Relaxed structures from a DFT study of these cases:
- dichlorobis(cyclopentadienyl)hafnium adsorbed on a full inhibitor layer of aniline (bound by aniline → C6H6N* + ½ H2; 5.4 per nm²) on bare Cu(111)
- the reaction [C6H6N]* + HfCp2Cl2 → Cl* + [C6H6N]Hf(C5H5)2Cl (HfCp2Cl2 = dichlorobis(cyclopentadienyl)hafnium) at a full inhibitor layer of aniline (bound by aniline → C6H6N* + ½ H2; 5.4 per nm²) on bare Cu(111)
- dichlorobis(cyclopentadienyl)hafnium adsorbed on a full inhibitor layer of aniline (bound by aniline → C6H6N* + ½ H2; 5.4 per nm²), less one molecule per cell, on bare Cu(111)
- the reaction [C6H6N]* + HfCp2Cl2 → Cl* + [C6H6N]Hf(C5H5)2Cl (HfCp2Cl2 = dichlorobis(cyclopentadienyl)hafnium) at a full inhibitor layer of aniline (bound by aniline → C6H6N* + ½ H2; 5.4 per nm²), less one molecule per cell, on bare Cu(111)
- the reaction HfCp2Cl2 → Hf(C5H5)2Cl* + Cl* (HfCp2Cl2 = dichlorobis(cyclopentadienyl)hafnium) at a full inhibitor layer of aniline (bound by aniline → C6H6N* + ½ H2; 5.4 per nm²), less one molecule per cell, on bare Cu(111)

They can include metastable forms and reference structures, such as a clean host or a free molecule. Learned potentials proposed many of the starting structures, and made any amorphous part.

A slab (C52Cl2Cu108H52HfN7), relaxed in r2SCAN+rVV10 with the first 54 atoms held:
222
Lattice="13.0813 0 0 -6.5407 11.3288 0 0 0 30" pbc="T T F"
Cu 2.907 0 6
Cu 7.267 0 6
Cu 11.628 0 6
Cu 0.727 1.259 6
Cu 5.087 1.259 6
Cu 9.448 1.259 6
Cu -1.454 2.518 6
Cu 2.907 2.518 6
Cu 7.267 2.518 6
Cu 0.727 3.776 6
Cu 5.087 3.776 6
Cu 9.448 3.776 6
Cu -1.454 5.035 6
Cu 2.907 5.035 6
Cu 7.267 5.035 6
Cu -3.634 6.294 6
Cu 0.727 6.294 6
Cu 5.087 6.294 6
Cu -1.454 7.553 6
Cu 2.907 7.553 6
Cu 7.267 7.553 6
Cu -3.634 8.811 6
Cu 0.727 8.811 6
Cu 5.087 8.811 6
Cu -5.814 10.07 6
Cu -1.453 10.07 6
Cu 2.907 10.07 6
Cu 1.454 0 8.056
Cu 5.814 0 8.056
Cu 10.174 0 8.056
Cu -0.727 1.259 8.056
Cu 3.634 1.259 8.056
Cu 7.994 1.259 8.056
Cu 1.454 2.518 8.056
Cu 5.814 2.518 8.056
Cu 10.174 2.518 8.056
Cu -0.727 3.776 8.056
Cu 3.634 3.776 8.056
Cu 7.994 3.776 8.056
Cu -2.907 5.035 8.056
Cu 1.454 5.035 8.056
Cu 5.814 5.035 8.056
Cu -0.727 6.294 8.056
Cu 3.634 6.294 8.056
Cu 7.994 6.294 8.056
Cu -2.907 7.553 8.056
Cu 1.454 7.553 8.056
Cu 5.814 7.553 8.056
Cu -5.087 8.811 8.056
Cu -0.727 8.811 8.056
Cu 3.634 8.811 8.056
Cu -2.907 10.07 8.056
Cu 1.454 10.07 8.056
Cu 5.814 10.07 8.056
Cu 10.888 1.23 10.046
Cu 6.54 1.216 10.102
Cu 0.007 2.483 10.099
Cu 4.347 2.5 10.091
Cu 8.736 2.543 10.085
Cu -2.153 3.78 10.098
Cu 2.156 3.77 10.119
Cu 6.496 3.752 10.095
Cu 4.321 5.001 10.119
Cu 8.728 5.02 10.075
Cu -0.013 5.05 10.135
Cu -2.188 6.251 10.128
Cu 2.179 6.312 10.094
Cu 6.54 6.278 10.054
Cu -4.332 7.536 10.149
Cu 4.355 7.538 10.087
Cu 0.012 7.555 10.142
Cu -2.196 8.793 10.093
Cu 2.155 8.795 10.108
Cu 6.505 8.79 10.107
Cu -4.353 10.046 10.128
Cu 4.368 10.034 10.076
Cu -6.515 11.327 10.097
Cu -2.226 11.291 10.145
Cu 2.131 11.323 10.064
Cu 2.183 1.272 10.151
Cu -0.05 10.058 10.176
Cu 11.606 2.405 12.034
Cu 7.234 4.996 12.049
Cu -1.449 7.505 12.044
Cu 2.921 10.144 11.995
Cu 5.097 1.206 12.061
Cu 9.444 1.267 12.052
Cu 7.276 2.493 12.061
Cu 0.671 3.686 12.086
Cu 9.493 3.74 12.123
Cu 2.824 5.111 12.114
Cu 5.114 6.234 12.051
Cu 7.241 7.516 12.082
Cu 7.236 9.994 12.08
Cu 5.085 11.297 12.068
Cu 2.805 0.035 12.204
Cu 2.976 2.598 12.181
Cu 5.134 3.745 12.245
Cu 9.36 6.25 12.189
Cu 0.766 6.402 12.166
Cu 2.991 7.601 12.156
Cu -1.579 10.01 12.229
Cu 7.252 0.023 12.278
Cu 0.684 1.213 12.29
Cu -3.663 8.714 12.274
Cu 5.099 8.8 12.264
Cu 0.768 8.886 12.259
H -0.726 4.619 13.324
N 9.765 4.911 13.686
N 3.973 3.34 13.847
H -2.434 5.397 13.848
N 3.974 8.236 13.847
N 1.79 0.746 13.911
N 1.554 5.8 13.887
N -2.598 9.405 13.912
H 9.717 0.13 13.985
N 0.764 10.269 13.955
H 4.806 0.784 14.132
H 3.593 4.241 14.13
H 6.23 6.776 14.138
H 2.344 1.561 14.165
H 8.073 2.894 14.222
C -0.217 4.212 14.204
H -0.564 7.62 14.187
H 3.349 8.971 14.172
H -3.237 10.139 14.215
H -0.162 10.014 14.289
H 6.609 9.992 14.267
H 2.22 6.363 14.411
H 11.407 2.658 14.534
C 0.933 4.884 14.677
C 9.238 4.569 14.914
C 4.815 1.376 15.049
C 4.427 2.72 15.014
C -0.849 3.222 14.971
C 5.614 6.841 15.036
C 4.411 7.561 14.992
C 2.816 11.146 14.969
C 1.364 0.174 15.117
C 8.388 3.466 15.094
C -1.135 7.816 15.097
C -2.224 8.703 15.06
C 1.562 10.523 15.07
C 7.013 10.423 15.186
H 11.131 0.497 15.924
C 1.391 4.562 15.984
H -2.973 6.251 15.961
C 10.152 0.058 16.076
C 9.632 5.286 16.082
C 5.103 0.749 16.25
C -0.347 2.873 16.244
C 4.441 3.425 16.229
H 4.218 4.483 16.217
H 7.031 5.773 16.219
C 6.088 6.303 16.222
C 3.669 7.653 16.185
H 2.734 8.205 16.18
H -1.22 11.022 16.248
C 1.839 0.694 16.337
H 2.529 1.527 16.317
H 0.187 6.644 16.299
C -0.697 7.268 16.297
C -2.907 8.929 16.275
H -3.772 9.58 16.276
H 7.387 2.154 16.444
C 8.011 3.035 16.358
H 2.236 5.109 16.385
H 5.898 9.09 16.429
C 6.602 9.91 16.409
C 1.148 10.167 16.371
H 0.21 9.645 16.503
H -0.629 1.93 16.699
C 0.787 3.584 16.731
Cu -1.947 4.032 16.709
C 4.744 2.799 17.428
C 9.249 4.835 17.367
C 5.374 6.455 17.408
C 4.154 7.123 17.374
C 3.177 11.049 17.353
C 5.061 1.444 17.454
C 8.448 3.691 17.505
C -1.346 7.547 17.495
C -2.471 8.372 17.465
C 1.931 10.441 17.483
C 1.426 0.181 17.556
C -6.017 10.45 17.606
H 1.202 3.318 17.698
H 9.488 5.452 18.228
H 3.81 11.222 18.216
H 4.728 3.38 18.344
H 5.76 6.047 18.335
H 3.572 7.248 18.281
H 5.272 0.936 18.387
H -0.975 7.14 18.429
H -3.017 8.598 18.375
H 1.816 0.617 18.472
H 8.158 3.338 18.486
H 1.567 10.147 18.462
H 6.731 10.045 18.555
H -1.013 2.062 18.788
H -0.24 4.639 18.977
C -1.498 2.839 19.357
C -1.088 4.189 19.467
C 10.468 2.653 20.211
H 9.937 1.724 20.351
C -1.916 4.823 20.42
H -1.852 5.856 20.725
Cl 1.589 3.572 20.928
C 10.206 3.872 20.863
Cl 12.569 0.709 21.61
H 9.416 4.056 21.575
Hf -0.636 3.1 21.691
H 0.714 5.413 23.343
H -1.965 5.483 23.262
C -1.359 4.629 23.521
C 0.048 4.597 23.578
C -1.841 3.333 23.848
H 10.206 3.029 23.891
H 1.458 2.938 24.049
C 0.442 3.289 23.96
C -0.722 2.52 24.144
H -0.756 1.475 24.402

A slab (C52Cl2Cu108H52HfN7), relaxed in r2SCAN+rVV10 with the first 54 atoms held:
222
Lattice="13.0813 0 0 -6.5407 11.3288 0 0 0 30" pbc="T T F"
Cu 2.907 0 6
Cu 7.267 0 6
Cu 11.628 0 6
Cu 0.727 1.259 6
Cu 5.087 1.259 6
Cu 9.448 1.259 6
Cu -1.454 2.518 6
Cu 2.907 2.518 6
Cu 7.267 2.518 6
Cu 0.727 3.776 6
Cu 5.087 3.776 6
Cu 9.448 3.776 6
Cu -1.454 5.035 6
Cu 2.907 5.035 6
Cu 7.267 5.035 6
Cu -3.634 6.294 6
Cu 0.727 6.294 6
Cu 5.087 6.294 6
Cu -1.454 7.553 6
Cu 2.907 7.553 6
Cu 7.267 7.553 6
Cu -3.634 8.811 6
Cu 0.727 8.811 6
Cu 5.087 8.811 6
Cu -5.814 10.07 6
Cu -1.453 10.07 6
Cu 2.907 10.07 6
Cu 1.454 0 8.056
Cu 5.814 0 8.056
Cu 10.174 0 8.056
Cu -0.727 1.259 8.056
Cu 3.634 1.259 8.056
Cu 7.994 1.259 8.056
Cu 1.454 2.518 8.056
Cu 5.814 2.518 8.056
Cu 10.174 2.518 8.056
Cu -0.727 3.776 8.056
Cu 3.634 3.776 8.056
Cu 7.994 3.776 8.056
Cu -2.907 5.035 8.056
Cu 1.454 5.035 8.056
Cu 5.814 5.035 8.056
Cu -0.727 6.294 8.056
Cu 3.634 6.294 8.056
Cu 7.994 6.294 8.056
Cu -2.907 7.553 8.056
Cu 1.454 7.553 8.056
Cu 5.814 7.553 8.056
Cu -5.087 8.811 8.056
Cu -0.727 8.811 8.056
Cu 3.634 8.811 8.056
Cu -2.907 10.07 8.056
Cu 1.454 10.07 8.056
Cu 5.814 10.07 8.056
Cu 8.712 7.534 10.044
Cu 0.006 0.008 10.094
Cu 8.676 0.011 10.091
Cu 6.544 1.244 10.095
Cu 10.867 1.243 10.1
Cu 0 2.468 10.127
Cu 4.365 2.497 10.089
Cu 8.731 2.5 10.114
Cu -2.175 3.767 10.081
Cu 2.191 3.759 10.119
Cu 0.024 5.034 10.091
Cu 4.32 4.991 10.132
Cu 8.714 5.011 10.085
Cu 6.547 6.245 10.082
Cu -2.172 6.309 10.116
Cu 2.181 6.309 10.129
Cu -0.018 7.523 10.146
Cu 4.353 7.534 10.083
Cu -2.166 8.798 10.09
Cu 2.165 8.794 10.067
Cu 6.492 8.792 10.095
Cu 4.363 10.042 10.075
Cu -4.365 10.091 10.075
Cu -0.019 10.094 10.139
Cu -2.209 11.284 10.149
Cu 2.188 1.272 10.172
Cu 6.527 3.765 10.184
Cu 5.123 1.183 12.042
Cu 5.103 6.241 12.023
Cu 7.261 7.539 12.05
Cu -3.721 8.784 12.004
Cu 2.871 10.098 11.981
Cu 7.305 2.433 12.112
Cu 11.625 2.496 12.134
Cu 0.693 3.714 12.067
Cu 9.504 3.803 12.092
Cu -1.432 5.049 12.077
Cu -3.621 6.317 12.078
Cu 0.765 8.806 12.053
Cu 7.228 10.022 12.053
Cu 5.082 11.301 12.069
Cu 9.454 1.17 12.186
Cu 2.98 2.559 12.19
Cu 5.129 3.718 12.242
Cu 2.815 5.118 12.184
Cu 7.291 5.061 12.242
Cu 0.691 6.301 12.249
Cu 2.981 7.633 12.168
Cu -1.504 10.038 12.201
Cu 0.706 1.189 12.312
Cu -1.466 7.552 12.282
Cu 5.103 8.802 12.255
Cu -3.668 11.313 12.266
N -1.703 8.898 13.819
N 1.839 0.635 13.918
N 3.971 3.302 13.851
N 1.82 5.844 13.856
H 5.643 6.112 13.898
N 4.016 8.289 13.888
N 8.27 4.929 13.967
H 7.195 9.502 14.025
H 0.834 9.738 14.002
H 0.95 3.307 14.106
H 3.513 4.178 14.105
H -2.671 8.786 14.119
H 5.247 0.93 14.198
C 7.947 2.569 14.196
C 8.811 3.711 14.246
H 2.248 6.72 14.151
H 3.498 9.092 14.231
C 8.464 1.266 14.323
H 2.295 1.482 14.252
H 6.883 2.742 14.345
H 7.772 0.438 14.401
H 8.837 5.683 14.358
C 9.847 1.062 14.475
C 10.197 3.483 14.53
C 10.69 2.184 14.623
H 10.246 0.072 14.665
H -2.234 4.332 14.714
H 11.738 2.029 14.85
C 5.325 6.468 14.884
C 0.903 3.9 15.023
C 1.317 5.234 15.008
C 4.513 7.6 15.004
C -0.935 8.988 14.979
C 0.392 9.435 14.958
C -5.454 9.861 14.966
C -4.872 11.134 15.037
C 5.018 1.475 15.122
C 4.339 2.7 15.055
H 6.481 4.949 15.828
C 5.826 5.798 15.986
H 7.155 8.027 15.961
C 7.571 9.02 16.068
C 1.105 9.597 16.138
H 2.093 10.042 16.11
H 0.292 2.222 16.182
C 0.525 3.279 16.203
C 1.271 5.942 16.222
H 1.56 6.986 16.233
C -1.508 8.681 16.223
C 2.119 0.226 16.301
C 5.383 0.921 16.338
C 4.016 3.328 16.275
H 3.474 4.266 16.259
C 4.232 8.034 16.31
H -2.54 8.355 16.263
H 2.555 1.212 16.404
H -0.648 11.298 16.358
H 3.643 8.929 16.455
Cl 9.604 5.996 16.86
H 12.477 0.835 17.281
C 5.514 6.227 17.271
C -5.027 9.44 17.303
H 10.874 2.73 17.434
C 0.515 3.976 17.404
C 0.875 5.322 17.396
C 4.715 7.353 17.417
C -0.775 8.794 17.39
C 0.538 9.259 17.362
C -4.502 10.724 17.409
C 5.07 1.561 17.533
C 4.376 2.768 17.489
C 11.53 0.711 17.793
C 10.635 1.772 17.887
Cu 8.907 4.326 17.878
H 5.909 5.709 18.135
H -5.055 8.767 18.152
H 0.257 3.472 18.328
H 0.857 5.9 18.314
H -1.246 8.529 18.33
H 1.105 9.376 18.276
H 5.399 9.991 18.264
C 4.689 10.804 18.349
H 4.083 3.276 18.401
H 4.476 7.718 18.411
H -4.122 11.085 18.36
H 5.303 1.08 18.476
C 9.426 1.613 18.563
H 7.592 2.416 18.567
N 8.538 2.724 18.793
C 3.464 10.629 18.982
C 9.11 0.357 19.089
H -1.803 4.235 19.108
H 3.202 9.664 19.403
H 8.163 0.21 19.594
C -2.125 4.166 20.136
H 6.487 1.388 20.25
Cl 7.683 6.039 20.151
H 5.344 3.805 20.365
H 11.082 1.981 20.586
H -2.572 6.28 20.615
Hf 8.509 3.837 20.699
C 10.857 2.983 20.918
C -2.501 5.256 20.942
C 6.658 2.13 21.011
C 6.043 3.394 21.078
C 7.556 2.01 22.095
C 10.422 3.354 22.207
C 6.523 4.047 22.242
C 10.224 4.759 22.219
H 8.181 1.157 22.31
H 6.256 5.043 22.559
C 7.446 3.196 22.873
H 10.264 2.682 23.035
H 9.873 5.349 23.053
H 7.984 3.411 23.783

A slab (C36ClCu108H36N6), relaxed in r2SCAN+rVV10 with the first 54 atoms held:
187
Lattice="13.0813 0 0 -6.5407 11.3288 0 0 0 30" pbc="T T F"
Cu 2.907 0 6
Cu 7.267 0 6
Cu 11.628 0 6
Cu 0.727 1.259 6
Cu 5.087 1.259 6
Cu 9.448 1.259 6
Cu -1.454 2.518 6
Cu 2.907 2.518 6
Cu 7.267 2.518 6
Cu 0.727 3.776 6
Cu 5.087 3.776 6
Cu 9.448 3.776 6
Cu -1.454 5.035 6
Cu 2.907 5.035 6
Cu 7.267 5.035 6
Cu -3.634 6.294 6
Cu 0.727 6.294 6
Cu 5.087 6.294 6
Cu -1.454 7.553 6
Cu 2.907 7.553 6
Cu 7.267 7.553 6
Cu -3.634 8.811 6
Cu 0.727 8.811 6
Cu 5.087 8.811 6
Cu -5.814 10.07 6
Cu -1.453 10.07 6
Cu 2.907 10.07 6
Cu 1.454 0 8.056
Cu 5.814 0 8.056
Cu 10.174 0 8.056
Cu -0.727 1.259 8.056
Cu 3.634 1.259 8.056
Cu 7.994 1.259 8.056
Cu 1.454 2.518 8.056
Cu 5.814 2.518 8.056
Cu 10.174 2.518 8.056
Cu -0.727 3.776 8.056
Cu 3.634 3.776 8.056
Cu 7.994 3.776 8.056
Cu -2.907 5.035 8.056
Cu 1.454 5.035 8.056
Cu 5.814 5.035 8.056
Cu -0.727 6.294 8.056
Cu 3.634 6.294 8.056
Cu 7.994 6.294 8.056
Cu -2.907 7.553 8.056
Cu 1.454 7.553 8.056
Cu 5.814 7.553 8.056
Cu -5.087 8.811 8.056
Cu -0.727 8.811 8.056
Cu 3.634 8.811 8.056
Cu -2.907 10.07 8.056
Cu 1.454 10.07 8.056
Cu 5.814 10.07 8.056
Cu 0.012 0.004 10.096
Cu 8.676 0.008 10.092
Cu 6.556 1.246 10.108
Cu 10.87 1.245 10.089
Cu -0.001 2.47 10.12
Cu 4.367 2.493 10.089
Cu 8.726 2.5 10.099
Cu -2.159 3.768 10.052
Cu 2.198 3.756 10.114
Cu 0.015 5.041 10.09
Cu 4.321 4.991 10.133
Cu 8.732 5.028 10.081
Cu 2.178 6.307 10.13
Cu 6.537 6.258 10.058
Cu 4.348 7.532 10.08
Cu 8.72 7.524 10.08
Cu -2.172 8.8 10.092
Cu 2.157 8.792 10.069
Cu 6.497 8.797 10.092
Cu 4.36 10.041 10.065
Cu -4.366 10.09 10.087
Cu -0.022 10.088 10.147
Cu 2.188 1.275 10.156
Cu 6.523 3.76 10.167
Cu -2.212 6.316 10.18
Cu -0.024 7.523 10.155
Cu -2.202 11.288 10.151
Cu 5.155 1.185 12.048
Cu 9.533 3.769 12.019
Cu 5.109 6.238 12.032
Cu 7.229 7.539 12.04
Cu -3.718 8.793 12.025
Cu 2.877 10.101 11.977
Cu 7.328 2.476 12.137
Cu 11.636 2.473 12.127
Cu 0.708 3.715 12.051
Cu -1.425 5.037 12.073
Cu 7.282 5.055 12.129
Cu 0.771 8.799 12.072
Cu 7.24 10.005 12.077
Cu 5.081 11.29 12.051
Cu 2.886 0.027 12.246
Cu 9.454 1.171 12.169
Cu 2.995 2.55 12.193
Cu 2.827 5.093 12.174
Cu 2.97 7.613 12.162
Cu 5.08 8.796 12.22
Cu -1.537 10.038 12.212
Cu 0.708 1.198 12.275
Cu 5.132 3.714 12.254
Cu 0.694 6.285 12.261
Cu 9.412 6.322 12.308
Cu -1.469 7.552 12.268
N 8.507 5.374 13.848
N -1.631 8.879 13.834
H 0.723 10.12 13.76
N 1.764 0.737 13.905
N 4.019 3.261 13.904
N 1.839 5.793 13.851
N 3.942 8.309 13.859
H 6.736 9.84 13.903
H 4.968 5.826 14.019
H 0.76 3.33 14.134
C 8.913 4.071 14.122
H 2.288 6.665 14.128
H 5.522 1.022 14.213
C 10.305 3.777 14.21
H 3.488 4.09 14.165
H -2.552 8.703 14.234
H 3.47 9.152 14.171
H 2.208 1.552 14.321
C 7.996 2.982 14.261
H -2.089 4.609 14.35
C 9.842 1.389 14.439
C 8.462 1.661 14.405
C 10.757 2.455 14.393
H 6.948 3.208 14.439
H 7.739 5.686 14.439
H 7.754 0.867 14.598
H -1.281 2.276 14.621
C -5.513 9.852 14.626
H 10.203 0.395 14.673
C 0.519 9.607 14.709
C -4.808 11.046 14.849
C 5.049 6.412 14.939
C -0.714 8.958 14.878
C 1.41 5.181 15.033
C 4.506 7.703 14.987
C 5.183 1.49 15.142
C 4.386 2.638 15.087
C 0.873 3.889 15.068
H 7.192 7.836 15.232
C 7.737 8.745 15.45
H 2.322 10.303 15.628
C 1.405 9.744 15.77
H 6.105 4.851 15.971
C 5.671 5.843 16.042
C -1.007 8.435 16.149
C -4.089 11.142 16.054
C 4.572 8.377 16.219
H 2.92 0.754 16.305
H 0.158 2.263 16.269
C 3.944 3.179 16.326
C 0.53 3.282 16.269
H 3.343 4.079 16.317
C 1.571 5.85 16.258
H 1.992 6.849 16.26
H -1.946 7.915 16.294
H 4.193 9.39 16.29
C 5.538 0.9 16.365
H -0.484 11.279 16.363
C -4.541 8.824 16.577
C -3.956 10.05 16.895
C 1.092 9.25 17.03
H -4.426 7.963 17.225
C -0.125 8.592 17.205
Cu 6.834 2.312 17.275
C 5.727 6.523 17.254
C 5.16 7.791 17.33
C 4.268 2.603 17.532
Cl 8.466 3.573 17.544
C 0.686 3.959 17.474
C 1.207 5.25 17.453
C 5.069 1.436 17.59
H -3.371 10.155 17.802
H 1.781 9.375 17.856
H 6.217 6.07 18.106
H -0.386 8.185 18.175
H 5.206 8.351 18.258
H 3.889 3.044 18.447
H 0.411 3.486 18.408
H 1.342 5.797 18.38
H 5.183 0.882 18.516

A molecule (C16ClH16HfN), relaxed in r2SCAN+rVV10:
35
C16ClH16HfN
N -0.233 1.114 -0.73
C -0.599 0.413 -1.853
C -0.619 -0.995 -1.856
C -0.983 -1.704 -2.992
C -1.343 -1.045 -4.16
C -1.332 0.348 -4.171
C -0.969 1.066 -3.045
H -0.311 2.116 -0.876
H -0.349 -1.53 -0.952
H -0.988 -2.788 -2.958
H -1.628 -1.602 -5.043
H -1.611 0.883 -5.072
H -0.965 2.151 -3.073
Hf 0.421 0.699 1.208
C -1.217 0.914 3.136
C -1.981 0.946 1.949
C -1.878 -0.318 1.327
C -1.029 -1.124 2.116
C -0.623 -0.36 3.243
H -1.077 1.737 3.819
H -2.518 1.799 1.563
H -2.327 -0.6 0.387
H -0.759 -2.149 1.915
H 0.012 -0.695 4.047
C 2.852 0.783 0.553
C 2.825 0.453 1.933
C 2.243 -0.823 2.064
C 1.892 -1.278 0.766
C 2.294 -0.292 -0.165
H 3.202 1.713 0.135
H 3.167 1.084 2.738
H 2.09 -1.36 2.986
H 1.443 -2.229 0.528
H 2.138 -0.335 -1.231
Cl 0.761 3.006 1.764
